Relaxed structures: Imma Zn2SnO4(010) [spinel (110)] on Fm-3m MgO(100)

1 cell of Zn2SnO4(010) on 6 of MgO(100), with [100] along [011]; the film is strained by +2.5% and −1.1% in the plane and −0.6% along its normal. The learned potential PET-MAD placed the film on the substrate, for up to three pairs of terminations. DFT then relaxed up to 6 Å on each side of the interface, with the rest of the substrate held and the rest of the film rigid, and the same atoms of each slab alone.

The interface (54 Mg, 118 O, 16 Sn and 32 Zn atoms), relaxed in r2SCAN+rVV10:
220
Lattice="5.9181 0 0 0 8.8772 0 0 0 56" pbc="T T F"
O 1.477 1.479 6.938
O 4.436 1.479 6.938
O 1.477 4.438 6.938
O 4.436 4.438 6.938
O 1.477 7.397 6.938
O 4.436 7.397 6.938
Mg 2.956 0 6.954
Mg 5.915 0 6.954
Mg 2.956 2.959 6.954
Mg 5.915 2.959 6.954
Mg 2.956 5.918 6.954
Mg 5.915 5.918 6.954
Mg 1.477 1.479 9.042
Mg 4.436 1.479 9.042
Mg 1.477 4.439 9.042
Mg 4.436 4.439 9.042
Mg 1.477 7.397 9.042
Mg 4.436 7.397 9.042
O 2.956 -0.001 9.061
O 5.915 -0.001 9.061
O 2.956 2.958 9.061
O 5.915 2.958 9.061
O 2.956 5.918 9.061
O 5.915 5.918 9.061
Mg 2.957 0 11.137
Mg 5.916 0 11.137
Mg 2.957 2.959 11.137
Mg 5.916 2.959 11.137
Mg 2.957 5.918 11.137
Mg 5.916 5.918 11.137
O 1.478 1.479 11.154
O 4.437 1.479 11.154
O 1.478 4.438 11.154
O 4.437 4.438 11.154
O 1.478 7.397 11.154
O 4.437 7.397 11.154
O 0 0 13.237
O 2.959 0 13.237
Mg 1.48 1.48 13.237
Mg 4.439 1.48 13.237
O 0 2.959 13.237
O 2.959 2.959 13.237
Mg 1.48 4.439 13.237
Mg 4.439 4.439 13.237
O 0 5.918 13.237
O 2.959 5.918 13.237
Mg 1.48 7.398 13.237
Mg 4.439 7.398 13.237
Mg 0 0 15.329
Mg 2.959 0 15.329
O 1.48 1.48 15.329
O 4.439 1.48 15.329
Mg 0 2.959 15.329
Mg 2.959 2.959 15.329
O 1.48 4.439 15.329
O 4.439 4.439 15.329
Mg 0 5.918 15.329
Mg 2.959 5.918 15.329
O 1.48 7.398 15.329
O 4.439 7.398 15.329
O 0 0 17.422
O 2.959 0 17.422
Mg 1.48 1.48 17.422
Mg 4.439 1.48 17.422
O 0 2.959 17.422
O 2.959 2.959 17.422
Mg 1.48 4.439 17.422
Mg 4.439 4.439 17.422
O 0 5.918 17.422
O 2.959 5.918 17.422
Mg 1.48 7.398 17.422
Mg 4.439 7.398 17.422
Mg 0.001 0.013 19.529
Mg 2.958 0.013 19.53
O 1.48 1.482 19.539
O 4.438 1.477 19.539
Mg 2.96 2.946 19.529
Mg 5.917 2.946 19.529
O 1.479 4.426 19.512
O 4.438 4.429 19.514
Mg 0 5.918 19.506
Mg 2.959 5.918 19.506
O 1.479 7.407 19.514
O 4.438 7.41 19.512
Mg 1.479 4.424 21.591
Mg 4.438 4.426 21.592
O 2.958 5.918 21.559
O 5.918 5.918 21.559
Mg 1.479 7.41 21.592
Mg 4.438 7.412 21.591
O 0.011 0.003 21.659
O 2.947 0.003 21.659
Mg 1.48 1.476 21.698
Mg 4.439 1.483 21.698
O 2.971 2.956 21.659
O 5.906 2.956 21.659
O 1.479 4.505 23.605
Mg 2.958 5.918 23.581
Mg 5.917 5.918 23.581
O 4.438 7.331 23.605
Mg 0.043 3.027 23.817
Mg 2.916 3.026 23.818
O 4.437 4.531 23.802
O 1.478 7.305 23.801
Mg 3.002 8.809 23.817
Mg 5.875 8.809 23.818
O 1.48 1.461 23.86
O 4.439 1.498 23.86
O 0.018 3.409 25.866
O 2.935 3.407 25.867
Zn 4.435 4.626 25.948
Zn 1.476 7.21 25.948
O 2.978 8.427 25.866
O 5.894 8.428 25.867
Zn 2.951 1.477 26.167
Zn 5.91 1.481 26.167
Sn 1.476 3.746 27.222
Sn 4.435 8.089 27.222
O 1.476 5.79 27.275
O 4.434 6.045 27.275
O 4.432 1.277 27.458
O 1.473 1.681 27.458
O 0.079 3.797 28.832
O 2.871 3.797 28.832
Zn 2.954 5.918 28.843
Zn 5.913 5.918 28.843
O 3.038 8.038 28.831
O 5.83 8.039 28.832
Zn 1.475 0.435 28.954
Zn 4.434 2.523 28.954
O 1.474 5.762 30.285
O 4.434 6.073 30.285
Sn 1.474 3.709 30.373
Sn 4.434 8.126 30.373
O 4.434 1.301 30.499
O 1.475 1.657 30.499
Zn 2.955 1.48 31.926
Zn 5.914 1.478 31.927
O 0.071 3.68 31.926
O 2.878 3.681 31.925
Zn 4.434 4.982 31.927
Zn 1.475 6.854 31.926
O 3.031 8.155 31.926
O 5.836 8.154 31.927
O 4.434 1.316 33.38
O 1.474 1.643 33.382
Sn 1.474 3.699 33.476
Sn 4.433 8.137 33.476
O 1.474 5.754 33.572
O 4.434 6.082 33.572
Zn 1.475 0.544 35.027
Zn 4.434 2.415 35.026
O 0.072 3.717 35.026
O 2.877 3.715 35.027
Zn 2.955 5.917 35.027
Zn 5.914 5.919 35.026
O 3.03 8.118 35.026
O 5.837 8.12 35.026
O 1.475 5.754 36.48
O 4.433 6.082 36.482
Sn 1.474 3.699 36.577
Sn 4.434 8.137 36.576
O 4.433 1.316 36.672
O 1.475 1.643 36.672
Zn 2.955 1.48 38.126
Zn 5.914 1.478 38.127
O 0.071 3.68 38.127
O 2.878 3.681 38.126
Zn 4.434 4.982 38.127
Zn 1.475 6.854 38.126
O 3.031 8.155 38.126
O 5.836 8.154 38.127
O 4.434 1.316 39.58
O 1.474 1.643 39.582
Sn 1.474 3.699 39.676
Sn 4.433 8.137 39.677
O 1.474 5.754 39.772
O 4.434 6.082 39.772
Zn 1.475 0.544 41.227
Zn 4.434 2.415 41.226
O 0.072 3.717 41.226
O 2.877 3.715 41.227
Zn 2.955 5.917 41.227
Zn 5.914 5.919 41.226
O 3.03 8.118 41.227
O 5.837 8.12 41.226
O 1.475 5.754 42.68
O 4.433 6.082 42.682
Sn 1.474 3.699 42.777
Sn 4.434 8.137 42.776
O 4.433 1.316 42.872
O 1.475 1.643 42.872
Zn 2.957 1.482 44.325
Zn 5.917 1.477 44.325
O 0.07 3.716 44.316
O 2.879 3.717 44.316
O 3.029 8.122 44.316
O 5.839 8.121 44.315
Zn 4.434 5.002 44.355
Zn 1.475 6.835 44.353
O 4.434 1.26 45.74
O 1.476 1.699 45.743
Sn 1.474 3.764 45.846
Sn 4.433 8.073 45.845
O 1.474 5.795 46.062
O 4.432 6.041 46.062
Zn 1.476 0.583 47.365
Zn 4.434 2.376 47.362
O 0.031 3.673 47.374
O 2.919 3.675 47.374
O 2.991 8.162 47.375
O 5.878 8.163 47.372
Zn 0.001 5.922 47.604
Zn 2.959 5.914 47.605
Sn 1.475 3.435 48.836
Sn 4.435 8.402 48.836
O 1.477 5.384 48.986
O 4.438 6.451 48.982
O 4.437 1.413 49.069
O 1.477 1.548 49.074

The strained slab of Imma Zn2SnO4(010) [spinel (110)] alone (64 O, 16 Sn and 32 Zn atoms), relaxed in r2SCAN+rVV10:
112
Lattice="5.9181 0 0 0 8.8772 0 0 0 38.4" pbc="T T F"
O 0.011 3.416 7.582
O 2.933 3.416 7.582
O 2.971 8.419 7.582
O 5.893 8.419 7.582
Zn 2.952 1.479 7.839
Zn 5.911 1.479 7.839
Zn 4.431 4.481 8.018
Zn 1.473 7.354 8.017
Sn 1.472 3.73 8.94
Sn 4.432 8.105 8.939
O 4.431 1.299 9.15
O 1.473 1.659 9.15
O 1.472 5.781 9.096
O 4.431 6.054 9.096
O 0.075 3.778 10.575
O 2.869 3.778 10.574
Zn 2.952 5.918 10.623
Zn 5.911 5.918 10.622
O 3.036 8.058 10.574
O 5.828 8.058 10.574
Zn 1.473 0.459 10.689
Zn 4.432 2.5 10.689
O 1.472 5.753 12.048
O 4.432 6.082 12.048
Sn 1.472 3.701 12.117
Sn 4.432 8.134 12.117
O 4.433 1.304 12.245
O 1.473 1.654 12.245
Zn 2.953 1.48 13.676
Zn 5.913 1.478 13.677
O 0.069 3.68 13.676
O 2.876 3.681 13.675
Zn 4.433 4.982 13.677
Zn 1.473 6.854 13.676
O 3.029 8.155 13.676
O 5.834 8.154 13.677
O 4.433 1.316 15.13
O 1.473 1.643 15.132
Sn 1.473 3.699 15.226
Sn 4.431 8.137 15.226
O 1.473 5.754 15.322
O 4.433 6.082 15.322
Zn 1.473 0.544 16.777
Zn 4.432 2.415 16.776
O 0.07 3.717 16.776
O 2.875 3.715 16.777
Zn 2.953 5.917 16.777
Zn 5.912 5.919 16.776
O 3.029 8.118 16.776
O 5.835 8.12 16.776
O 1.474 5.754 18.23
O 4.432 6.082 18.232
Sn 1.472 3.699 18.326
Sn 4.432 8.137 18.326
O 4.432 1.316 18.422
O 1.474 1.643 18.422
Zn 2.953 1.48 19.876
Zn 5.913 1.478 19.877
O 0.069 3.68 19.877
O 2.876 3.681 19.876
Zn 4.433 4.982 19.877
Zn 1.473 6.854 19.876
O 3.029 8.155 19.876
O 5.834 8.154 19.877
O 4.433 1.316 21.33
O 1.473 1.643 21.332
Sn 1.473 3.699 21.426
Sn 4.431 8.137 21.427
O 1.473 5.754 21.522
O 4.433 6.082 21.522
Zn 1.473 0.544 22.977
Zn 4.432 2.415 22.976
O 0.07 3.717 22.976
O 2.875 3.715 22.977
Zn 2.953 5.917 22.977
Zn 5.912 5.919 22.976
O 3.029 8.118 22.977
O 5.835 8.12 22.976
O 1.474 5.754 24.43
O 4.432 6.082 24.432
Sn 1.472 3.699 24.527
Sn 4.432 8.137 24.526
O 4.432 1.316 24.622
O 1.474 1.643 24.622
Zn 2.956 1.482 26.075
Zn 5.915 1.477 26.075
O 0.069 3.716 26.066
O 2.877 3.717 26.066
Zn 4.433 5.002 26.105
Zn 1.473 6.835 26.103
O 3.027 8.122 26.066
O 5.837 8.121 26.065
O 4.433 1.26 27.49
O 1.475 1.699 27.493
Sn 1.473 3.764 27.596
Sn 4.432 8.073 27.595
O 1.472 5.795 27.812
O 4.43 6.041 27.812
Zn 1.475 0.583 29.116
Zn 4.432 2.376 29.112
O 0.029 3.673 29.124
O 2.918 3.675 29.124
O 2.989 8.162 29.125
O 5.877 8.163 29.122
Zn 0 5.922 29.354
Zn 2.958 5.914 29.355
Sn 1.473 3.435 30.586
Sn 4.434 8.402 30.586
O 1.475 5.384 30.736
O 4.436 6.451 30.732
O 4.435 1.413 30.819
O 1.476 1.548 30.824

The interface (54 Mg, 118 O, 16 Sn and 32 Zn atoms), relaxed in r2SCAN+rVV10:
220
Lattice="5.9181 0 0 0 8.8772 0 0 0 56" pbc="T T F"
Mg 2.956 0 6.936
Mg 5.915 0 6.936
O 1.477 1.479 6.92
O 4.436 1.479 6.92
Mg 2.956 2.959 6.936
Mg 5.915 2.959 6.936
O 1.477 4.438 6.92
O 4.436 4.438 6.92
Mg 2.956 5.918 6.936
Mg 5.915 5.918 6.936
O 1.477 7.397 6.92
O 4.436 7.397 6.92
O 2.956 -0.001 9.043
O 5.915 -0.001 9.043
Mg 1.477 1.479 9.024
Mg 4.436 1.479 9.024
O 2.956 2.958 9.043
O 5.915 2.958 9.043
Mg 1.477 4.439 9.024
Mg 4.436 4.439 9.024
O 2.956 5.918 9.043
O 5.915 5.918 9.043
Mg 1.477 7.397 9.024
Mg 4.436 7.397 9.024
Mg 2.957 0 11.119
Mg 5.916 0 11.119
O 1.478 1.479 11.136
O 4.437 1.479 11.136
Mg 2.957 2.959 11.119
Mg 5.916 2.959 11.119
O 1.478 4.438 11.136
O 4.437 4.438 11.136
Mg 2.957 5.918 11.119
Mg 5.916 5.918 11.119
O 1.478 7.397 11.136
O 4.437 7.397 11.136
O 0 0 13.219
O 2.959 0 13.219
Mg 1.48 1.48 13.219
Mg 4.439 1.48 13.219
O 0 2.959 13.219
O 2.959 2.959 13.219
Mg 1.48 4.439 13.219
Mg 4.439 4.439 13.219
O 0 5.918 13.219
O 2.959 5.918 13.219
Mg 1.48 7.398 13.219
Mg 4.439 7.398 13.219
Mg 0 0 15.312
Mg 2.959 0 15.312
O 1.48 1.48 15.312
O 4.439 1.48 15.312
Mg 0 2.959 15.312
Mg 2.959 2.959 15.312
O 1.48 4.439 15.312
O 4.439 4.439 15.312
Mg 0 5.918 15.312
Mg 2.959 5.918 15.312
O 1.48 7.398 15.312
O 4.439 7.398 15.312
O 0 0 17.404
O 2.959 0 17.404
Mg 1.48 1.48 17.404
Mg 4.439 1.48 17.404
O 0 2.959 17.404
O 2.959 2.959 17.404
Mg 1.48 4.439 17.404
Mg 4.439 4.439 17.404
O 0 5.918 17.404
O 2.959 5.918 17.404
Mg 1.48 7.398 17.404
Mg 4.439 7.398 17.404
Mg 0.005 0.014 19.5
Mg 2.952 0.017 19.507
O 1.479 1.498 19.516
O 4.441 1.499 19.51
Mg 0.001 2.962 19.515
Mg 2.961 2.956 19.515
O 1.482 4.419 19.51
O 4.438 4.419 19.516
Mg 2.964 5.903 19.5
Mg 5.911 5.9 19.507
O 1.478 7.398 19.49
O 4.437 7.397 19.49
Mg 1.473 7.393 21.543
Mg 4.432 7.401 21.543
O 2.97 0.043 21.587
O 5.901 0.033 21.566
Mg 4.451 1.483 21.592
Mg 1.492 4.434 21.592
O 0.01 5.874 21.587
O 2.942 5.884 21.566
Mg 1.472 1.485 21.689
O 2.967 2.946 21.727
O 0.008 2.972 21.727
Mg 4.431 4.432 21.69
O 1.456 7.382 23.505
O 4.415 7.412 23.505
Mg 5.865 6.013 23.721
Mg 2.984 6.082 23.668
Mg 0.025 8.712 23.666
Mg 2.906 8.782 23.719
O 1.458 1.421 23.771
O 4.417 4.496 23.772
Mg 2.994 2.847 23.961
Mg 0.035 3.069 23.962
O 4.489 1.335 24.084
O 1.529 4.581 24.085
O 2.695 6.756 25.839
O 5.653 8.035 25.839
O 2.892 2.917 25.984
O 5.852 2.997 25.984
Sn 5.301 1.129 26.07
Sn 2.343 4.785 26.069
Zn 4.082 7.228 27.244
Zn 1.123 7.563 27.242
O 3.931 0.713 27.492
O 0.971 5.198 27.492
O 0.861 0.791 27.584
Zn 2.388 1.998 27.635
Zn 5.347 3.914 27.635
O 3.82 5.122 27.584
O 2.397 7.298 28.821
O 5.356 7.493 28.82
Sn 5.33 0.637 29.059
Sn 2.371 5.277 29.059
O 5.295 2.711 29.177
O 2.337 3.203 29.177
Zn 5.317 6.478 30.549
O 0.8 0.709 30.6
O 3.913 0.711 30.574
Zn 0.869 2.953 30.578
Zn 3.827 2.96 30.579
O 0.954 5.203 30.574
O 3.76 5.204 30.6
Zn 2.357 8.313 30.55
O 5.307 2.793 32.029
O 2.347 3.12 32.031
Sn 5.305 0.737 32.125
Sn 2.347 5.175 32.125
O 2.347 7.231 32.221
O 5.307 7.559 32.221
O 0.791 0.72 33.675
O 3.902 0.718 33.675
Zn 2.347 2.02 33.676
Zn 5.306 3.892 33.675
O 0.944 5.194 33.675
O 3.749 5.192 33.676
Zn 0.868 7.395 33.675
Zn 3.828 7.393 33.676
O 2.348 7.231 35.129
O 5.306 7.559 35.131
Sn 5.306 0.737 35.225
Sn 2.346 5.176 35.225
O 5.306 2.792 35.321
O 2.348 3.12 35.321
O 0.79 0.754 36.776
O 3.903 0.755 36.775
Zn 0.868 2.955 36.776
Zn 3.827 2.957 36.775
O 0.943 5.157 36.776
O 3.75 5.158 36.775
Zn 5.307 6.459 36.776
Zn 2.347 8.331 36.775
O 5.307 2.793 38.229
O 2.347 3.12 38.231
Sn 5.305 0.737 38.326
Sn 2.347 5.175 38.325
O 2.347 7.231 38.421
O 5.307 7.559 38.421
O 0.791 0.72 39.875
O 3.902 0.718 39.876
Zn 2.347 2.02 39.876
Zn 5.306 3.892 39.875
O 0.944 5.194 39.875
O 3.749 5.192 39.876
Zn 0.868 7.395 39.875
Zn 3.828 7.393 39.876
O 2.348 7.231 41.329
O 5.306 7.559 41.331
Sn 5.306 0.737 41.425
Sn 2.346 5.176 41.426
O 5.306 2.792 41.521
O 2.348 3.12 41.521
O 0.79 0.754 42.976
O 3.903 0.755 42.975
Zn 0.868 2.955 42.976
Zn 3.827 2.957 42.975
O 0.943 5.157 42.976
O 3.75 5.158 42.975
Zn 5.307 6.459 42.976
Zn 2.347 8.331 42.975
O 5.307 2.793 44.429
O 2.347 3.12 44.431
Sn 5.305 0.737 44.526
Sn 2.347 5.175 44.526
O 2.346 7.233 44.595
O 5.304 7.556 44.595
Zn 2.347 1.927 45.977
Zn 5.306 3.985 45.976
Zn 0.867 7.396 46.025
Zn 3.826 7.395 46.027
O 0.783 0.654 46.071
O 3.91 0.653 46.071
O 0.95 5.261 46.072
O 3.742 5.261 46.071
O 5.305 2.775 47.507
O 2.346 3.135 47.508
O 2.344 7.265 47.55
O 5.305 7.521 47.55
Sn 5.306 0.7 47.709
Sn 2.346 5.208 47.708
Zn 5.305 5.963 48.643
Zn 2.347 8.823 48.643
Zn 0.867 2.954 48.818
Zn 3.826 2.955 48.817
O 0.849 1.013 49.071
O 3.844 1.014 49.071
O 0.883 4.893 49.068
O 3.805 4.896 49.071

The strained slab of Imma Zn2SnO4(010) [spinel (110)] alone (64 O, 16 Sn and 32 Zn atoms), relaxed in r2SCAN+rVV10:
112
Lattice="5.9181 0 0 0 8.8772 0 0 0 38.4" pbc="T T F"
O 5.005 2.912 7.581
O 2.046 3.03 7.581
O 2.046 6.864 7.657
O 5.005 7.955 7.658
Sn 5.004 1.026 7.817
Sn 2.045 4.916 7.817
Zn 0.567 7.412 9.04
Zn 3.526 7.408 9.04
O 0.521 0.786 9.281
O 3.568 0.786 9.279
Zn 2.044 2.075 9.304
Zn 5.003 3.867 9.305
O 0.609 5.156 9.28
O 3.48 5.156 9.281
O 2.044 7.287 10.585
O 5.003 7.532 10.585
Sn 5.002 0.681 10.809
Sn 2.043 5.261 10.809
O 5.003 2.745 10.919
O 2.044 3.198 10.919
O 0.487 0.732 12.337
O 3.597 0.732 12.336
Zn 0.564 2.97 12.329
Zn 3.523 2.973 12.329
O 0.639 5.211 12.336
O 3.447 5.211 12.337
Zn 5.002 6.491 12.3
Zn 2.042 8.329 12.3
O 5.002 2.808 13.778
O 2.042 3.135 13.78
Sn 5 0.752 13.875
Sn 2.042 5.191 13.875
O 2.042 7.246 13.97
O 5.002 7.574 13.97
O 0.486 0.735 15.424
O 3.598 0.734 15.425
Zn 2.043 2.036 15.425
Zn 5.001 3.907 15.424
O 0.639 5.209 15.425
O 3.444 5.208 15.426
Zn 0.564 7.411 15.425
Zn 3.523 7.409 15.425
O 2.043 7.247 16.878
O 5.001 7.574 16.88
Sn 5.001 0.752 16.975
Sn 2.041 5.191 16.975
O 5.001 2.808 17.07
O 2.043 3.135 17.071
O 0.485 0.769 18.526
O 3.598 0.77 18.525
Zn 0.564 2.97 18.525
Zn 3.522 2.972 18.525
O 0.639 5.172 18.525
O 3.445 5.174 18.524
Zn 5.002 6.474 18.526
Zn 2.042 8.346 18.524
O 5.002 2.808 19.979
O 2.042 3.135 19.981
Sn 5 0.752 20.075
Sn 2.042 5.191 20.075
O 2.042 7.246 20.17
O 5.002 7.574 20.171
O 0.486 0.735 21.624
O 3.598 0.734 21.625
Zn 2.043 2.036 21.626
Zn 5.001 3.907 21.625
O 0.639 5.209 21.625
O 3.444 5.208 21.626
Zn 0.564 7.411 21.625
Zn 3.523 7.409 21.625
O 2.043 7.247 23.079
O 5.001 7.574 23.081
Sn 5.001 0.752 23.175
Sn 2.041 5.191 23.175
O 5.001 2.808 23.27
O 2.043 3.135 23.271
O 0.485 0.769 24.726
O 3.598 0.77 24.725
Zn 0.564 2.97 24.726
Zn 3.522 2.972 24.725
O 0.639 5.172 24.725
O 3.445 5.174 24.725
Zn 5.002 6.474 24.726
Zn 2.042 8.346 24.725
O 5.002 2.808 26.179
O 2.042 3.135 26.181
Sn 5 0.752 26.275
Sn 2.042 5.191 26.275
O 2.042 7.248 26.345
O 4.999 7.571 26.345
Zn 2.042 1.942 27.726
Zn 5.001 4.001 27.726
O 0.478 0.67 27.821
O 3.605 0.669 27.821
O 0.646 5.276 27.821
O 3.438 5.276 27.821
Zn 0.562 7.411 27.775
Zn 3.522 7.411 27.776
O 5 2.791 29.257
O 2.042 3.151 29.258
O 2.04 7.28 29.3
O 5 7.536 29.3
Sn 5.002 0.716 29.458
Sn 2.041 5.224 29.457
Zn 5.001 5.978 30.392
Zn 2.042 8.838 30.392
Zn 0.562 2.97 30.567
Zn 3.521 2.97 30.566
O 0.544 1.029 30.82
O 3.54 1.03 30.82
O 0.578 4.909 30.817
O 3.5 4.911 30.82
